Relaxed crystal structures

MgTe (R3m), relaxed in HSE06+D3:
{"group": "R3m", "cell": {"a": 4.5, "c": 54.772}, "sites": [["Mg", "3a", 0, 0, 0], ["Mg", "3a", 0, 0, 0.1333], ["Mg", "3a", 0, 0, 0.4001], ["Mg", "3a", 0, 0, 0.6001], ["Mg", "3a", 0, 0, 0.8666], ["Te", "3a", 0, 0, 0.0501], ["Te", "3a", 0, 0, 0.1835], ["Te", "3a", 0, 0, 0.4503], ["Te", "3a", 0, 0, 0.6503], ["Te", "3a", 0, 0, 0.9168]]}

Mg2TeI2 (R3m), relaxed in HSE06+D3:
{"group": "R3m", "cell": {"a": 4.103, "c": 60.13}, "sites": [["Mg", "3a", 0, 0, 0.6943], ["Mg", "3a", 0, 0, 0.0841], ["Mg", "3a", 0, 0, 0.1942], ["Mg", "3a", 0, 0, 0.2506], ["Te", "3a", 0, 0, 0.3892], ["Te", "3a", 0, 0, 0.889], ["I", "3a", 0, 0, 0.0003], ["I", "3a", 0, 0, 0.778], ["I", "3a", 0, 0, 0.5002], ["I", "3a", 0, 0, 0.6112]]}

Mg2TeBr2 (R3m), relaxed in HSE06+D3:
{"group": "R3m", "cell": {"a": 3.962, "c": 56.301}, "sites": [["Mg", "3a", 0, 0, 0.692], ["Mg", "3a", 0, 0, 0.0874], ["Mg", "3a", 0, 0, 0.192], ["Mg", "3a", 0, 0, 0.2538], ["Te", "3a", 0, 0, 0.3897], ["Te", "3a", 0, 0, 0.8896], ["Br", "3a", 0, 0, 0.0002], ["Br", "3a", 0, 0, 0.7792], ["Br", "3a", 0, 0, 0.5002], ["Br", "3a", 0, 0, 0.6123]]}

Ca2TeBr2 (R3m), relaxed in HSE06+D3:
{"group": "R3m", "cell": {"a": 4.311, "c": 57.739}, "sites": [["Ca", "3a", 0, 0, 0.6922], ["Ca", "3a", 0, 0, 0.0905], ["Ca", "3a", 0, 0, 0.1918], ["Ca", "3a", 0, 0, 0.258], ["Te", "3a", 0, 0, 0.3914], ["Te", "3a", 0, 0, 0.8916], ["Br", "3a", 0, 0, 0.0002], ["Br", "3a", 0, 0, 0.7826], ["Br", "3a", 0, 0, 0.4998], ["Br", "3a", 0, 0, 0.6166]]}

Ca2TeBrCl (R3m), relaxed in HSE06+D3:
{"group": "R3m", "cell": {"a": 4.297, "c": 55.229}, "sites": [["Ca", "3a", 0, 0, 0.36], ["Ca", "3a", 0, 0, 0.0947], ["Ca", "3a", 0, 0, 0.1946], ["Ca", "3a", 0, 0, 0.9298], ["Te", "3a", 0, 0, 0.7274], ["Te", "3a", 0, 0, 0.5621], ["Br", "3a", 0, 0, 0.0002], ["Br", "3a", 0, 0, 0.4548], ["Cl", "3a", 0, 0, 0.8389], ["Cl", "3a", 0, 0, 0.285]]}

Ca2TeIBr (R3m), relaxed in r2SCAN+rVV10:
{"group": "R3m", "cell": {"a": 4.425, "c": 61.207}, "sites": [["Ca", "3a", 0, 0, 0.3568], ["Ca", "3a", 0, 0, 0.0846], ["Ca", "3a", 0, 0, 0.1903], ["Ca", "3a", 0, 0, 0.9178], ["Te", "3a", 0, 0, 0.7207], ["Te", "3a", 0, 0, 0.5541], ["Br", "3a", 0, 0, 0], ["Br", "3a", 0, 0, 0.4415], ["I", "3a", 0, 0, 0.8279], ["I", "3a", 0, 0, 0.2803]]}

Ca3SnTe2Br4 (R3m), relaxed in HSE06+D3:
{"group": "R3m", "cell": {"a": 4.32, "c": 57.801}, "sites": [["Ca", "3a", 0, 0, 0.3588], ["Ca", "3a", 0, 0, 0.8226], ["Ca", "3a", 0, 0, 0.9244], ["Sn", "3a", 0, 0, 0.0907], ["Te", "3a", 0, 0, 0.7249], ["Te", "3a", 0, 0, 0.4565], ["Br", "3a", 0, 0, 0.0003], ["Br", "3a", 0, 0, 0.1812], ["Br", "3a", 0, 0, 0.5652], ["Br", "3a", 0, 0, 0.2833]]}

MgGaTeI2 (R3m), relaxed in r2SCAN+rVV10:
{"group": "R3m", "cell": {"a": 4.115, "c": 66.896}, "sites": [["Mg", "3a", 0, 0, 0.4852], ["Mg", "3a", 0, 0, 0.5886], ["Ga", "3a", 0, 0, 0.3522], ["Ga", "3a", 0, 0, 0.3885], ["Te", "3a", 0, 0, 0.0004], ["Te", "3a", 0, 0, 0.0737], ["I", "3a", 0, 0, 0.7934], ["I", "3a", 0, 0, 0.177], ["I", "3a", 0, 0, 0.8968], ["I", "3a", 0, 0, 0.2804]]}

MgGaTeIBr (R3m), relaxed in r2SCAN+rVV10:
{"group": "R3m", "cell": {"a": 4.038, "c": 64.86}, "sites": [["Mg", "3a", 0, 0, 0.492], ["Mg", "3a", 0, 0, 0.5925], ["Ga", "3a", 0, 0, 0.3535], ["Ga", "3a", 0, 0, 0.3908], ["Te", "3a", 0, 0, 0.0005], ["Te", "3a", 0, 0, 0.0771], ["I", "3a", 0, 0, 0.799], ["I", "3a", 0, 0, 0.185], ["Br", "3a", 0, 0, 0.9039], ["Br", "3a", 0, 0, 0.2811]]}

Mg2Ga2TeSeBr4 (R3m), relaxed in r2SCAN+rVV10:
{"group": "R3m", "cell": {"a": 3.874, "c": 62.333}, "sites": [["Mg", "3a", 0, 0, 0.4878], ["Mg", "3a", 0, 0, 0.5875], ["Ga", "3a", 0, 0, 0.3551], ["Ga", "3a", 0, 0, 0.394], ["Te", "3a", 0, 0, 0.0003], ["Se", "3a", 0, 0, 0.0784], ["Br", "3a", 0, 0, 0.7974], ["Br", "3a", 0, 0, 0.1783], ["Br", "3a", 0, 0, 0.8971], ["Br", "3a", 0, 0, 0.278]]}

Ca3CdTe2Br4 (R3m), relaxed in HSE06+D3:
{"group": "R3m", "cell": {"a": 4.279, "c": 57.113}, "sites": [["Ca", "3a", 0, 0, 0.3593], ["Ca", "3a", 0, 0, 0.8184], ["Ca", "3a", 0, 0, 0.9224], ["Cd", "3a", 0, 0, 0.0889], ["Te", "3a", 0, 0, 0.7261], ["Te", "3a", 0, 0, 0.4516], ["Br", "3a", 0, 0, 0.0001], ["Br", "3a", 0, 0, 0.1777], ["Br", "3a", 0, 0, 0.5626], ["Br", "3a", 0, 0, 0.2821]]}

Ca3MgTe2Br4 (R3m), relaxed in r2SCAN+rVV10:
{"group": "R3m", "cell": {"a": 4.286, "c": 58.364}, "sites": [["Ca", "3a", 0, 0, 0.3596], ["Ca", "3a", 0, 0, 0.8162], ["Ca", "3a", 0, 0, 0.9215], ["Mg", "3a", 0, 0, 0.0879], ["Te", "3a", 0, 0, 0.7263], ["Te", "3a", 0, 0, 0.4495], ["Br", "3a", 0, 0, 0.0004], ["Br", "3a", 0, 0, 0.1754], ["Br", "3a", 0, 0, 0.562], ["Br", "3a", 0, 0, 0.2809]]}

Ca3MgTeSeBr4 (R3m), relaxed in HSE06+D3:
{"group": "R3m", "cell": {"a": 4.153, "c": 56.992}, "sites": [["Ca", "3a", 0, 0, 0.3606], ["Ca", "3a", 0, 0, 0.8122], ["Ca", "3a", 0, 0, 0.9197], ["Mg", "3a", 0, 0, 0.0903], ["Te", "3a", 0, 0, 0.7283], ["Se", "3a", 0, 0, 0.4489], ["Br", "3a", 0, 0, 0.0001], ["Br", "3a", 0, 0, 0.173], ["Br", "3a", 0, 0, 0.5588], ["Br", "3a", 0, 0, 0.2807]]}

CaSe (Fm-3m), relaxed in HSE06+D3:
{"group": "Fm-3m", "cell": {"a": 5.833}, "sites": [["Ca", "4a", 0, 0, 0], ["Se", "4b", 0.5, 0.5, 0.5]]}

Ca2TeBr2 (P-3m1), relaxed in HSE06+D3:
{"group": "P-3m1", "cell": {"a": 4.334, "c": 9.502}, "sites": [["Ca", "2d", "1/3", "2/3", 0.1966], ["Te", "1a", 0, 0, 0], ["Br", "2d", "1/3", "2/3", 0.6512]]}
